Relaxed structures from a DFT study of these cases:
- solid C12H27B (SMILES CC(C)(C)B(C(C)(C)C)C(C)(C)C); molecular crystal
- gaseous C12H27B (SMILES CC(C)(C)B(C(C)(C)C)C(C)(C)C)

They can include metastable forms, forms that only their symmetry keeps from distorting, and reference structures, such as a clean host or a free molecule. Many lattices were held, and may come from another functional.

The crystal (C12H27B), relaxed in rev-vdW-DF2 with the lattice free:
{"group": "P6_3", "cell": {"a": 8.399, "c": 10.466}, "sites": [["B", "2b", "1/3", "2/3", 0.7419], ["C", "6c", 0.0353, 0.6016, 0.2353], ["C", "6c", 0.147, 0.8042, 0.6374], ["C", "6c", 0.1696, 0.4527, 0.7463], ["C", "6c", 0.1861, 0.3769, 0.878], ["H", "6c", 0.0116, 0.6819, 0.6487], ["H", "6c", 0.0729, 0.584, 0.1377], ["H", "6c", 0.0756, 0.2022, 0.6342], ["H", "6c", 0.0773, 0.6753, 0.8995], ["H", "6c", 0.0792, 0.5292, 0.3014], ["H", "6c", 0.0914, 0.2264, 0.8812], ["H", "6c", 0.1192, 0.7497, 0.2576], ["H", "6c", 0.1459, 0.4377, 0.956], ["H", "6c", 0.2018, 0.796, 0.543]]}

A free molecule (1 B, 12 C and 27 H atoms), relaxed in rev-vdW-DF2:
40
pbc="F F F"
H -1.271 -0.319 -2.608
H -0.413 0.983 -3.456
H -1.569 1.38 -2.179
H 1.843 1.998 -0.591
H 1.076 2.565 -2.091
H 0.181 2.618 -0.558
H 2.451 -0.246 -1.743
H 1.206 -1.004 -2.768
H 1.783 0.629 -3.128
H -2.64 -1.179 0.399
H -3.211 -0.072 1.663
H -1.899 -1.205 2.014
H -0.171 2.183 1.717
H -1.547 1.596 2.677
H -0.046 0.65 2.602
H -1.721 2.455 -0.346
H -2.89 1.15 -0.67
H -2.923 2.013 0.873
H 0.126 -2.819 -0.749
H 1.569 -3.253 0.187
H 1.718 -2.171 -1.203
H 2.099 0.12 1.822
H 2.909 -1.38 1.32
H 2.677 -0.06 0.154
H 0.102 -1.259 2.741
H -0.482 -2.616 1.745
H 1.197 -2.577 2.299
B -0.063 -0.072 -0.049
C -0.794 0.667 -2.469
C 0.891 2.023 -1.146
C 1.526 -0.059 -2.303
C -2.308 -0.549 1.242
C -0.725 1.277 2.011
C -2.249 1.603 0.1
C 1.079 -2.425 -0.355
C 2.207 -0.594 0.989
C 0.37 -1.946 1.927
C 0.392 0.587 -1.471
C -1.326 0.557 0.77
C 0.842 -1.247 0.629
